Relaxed surfaces of Zn2MgCdTe4 (I-4)

Miller indices refer to the conventional cell with roughly a = 6.3 Å, c = 12.5 Å. A slab's termination, or an adsorbate's site, needn't be the most stable one. Unless it was free, the lattice is the bulk crystal's, which may come from another functional.

A (102) slab (5 Cd, 5 Mg, 20 Te and 10 Zn atoms), relaxed in r2SCAN+rVV10 with the first 8 atoms held:
40
Lattice="6.3179 0 0 0 17.7602 0 0 0 23.4518" pbc="T T F"
Te 1.599 0.057 11.63
Zn 3.159 2.193 11.739
Zn 3.159 6.633 11.739
Cd 3.159 11.073 11.739
Te 1.443 13.319 11.738
Mg 3.159 15.513 11.739
Te 1.716 4.412 11.765
Te 1.56 8.742 11.822
Te 1.508 4.595 7.021
Te 1.293 0.035 7.133
Te 1.577 8.903 7.14
Te 1.404 13.188 7.215
Mg 2.702 2.271 7.818
Zn 2.701 6.707 7.868
Zn 2.712 11.082 7.915
Cd 2.71 15.537 7.865
Zn 0.055 0.005 9.44
Cd 0.069 4.443 9.432
Mg 0.04 8.883 9.447
Te 4.784 11.184 9.45
Zn 0.046 13.327 9.451
Te 4.762 2.122 9.616
Te 4.647 6.683 9.562
Te 4.902 15.542 9.564
Te 4.81 6.686 13.826
Te 4.651 2.168 13.912
Mg 0.045 4.371 14.04
Zn 0.063 8.83 14.04
Te 4.893 11.043 13.977
Zn 0.04 13.262 14.022
Te 4.745 15.385 14.001
Cd 0.071 17.689 14.044
Zn 2.703 2.107 15.602
Cd 2.705 6.547 15.619
Mg 2.707 11.059 15.629
Zn 2.719 15.504 15.594
Te 1.412 13.384 16.249
Te 1.309 8.821 16.341
Te 1.466 4.21 16.416
Te 1.605 17.681 16.4

A (110) slab (3 Cd, 3 Mg, 12 Te and 6 Zn atoms), relaxed in r2SCAN+rVV10 with the first 8 atoms held:
24
Lattice="7.6745 0 0 -2.4734 7.265 0 0 0 25.7422" pbc="T T F"
Zn 3.837 0 11.741
Te 3.79 2.645 11.657
Cd -1.237 3.633 11.741
Te -1.155 6.457 11.824
Te 2.695 6.414 13.864
Zn 0 0 13.974
Mg 2.601 3.633 13.974
Te -0.002 2.646 14.085
Te -1.36 6.341 7.036
Te 3.817 2.927 7.188
Cd 3.472 0.261 7.845
Zn 6.1 3.922 7.87
Te 0.125 2.754 9.425
Zn 2.654 3.604 9.437
Mg -2.432 7.227 9.434
Te 2.645 6.252 9.671
Te -1.235 6.254 16.075
Te 3.943 2.793 16.261
Zn -1.188 3.6 16.283
Cd 1.422 7.215 16.285
Mg 7.325 0.251 17.909
Zn 2.26 3.931 17.871
Te -0.018 2.902 18.523
Te 2.519 6.344 18.721
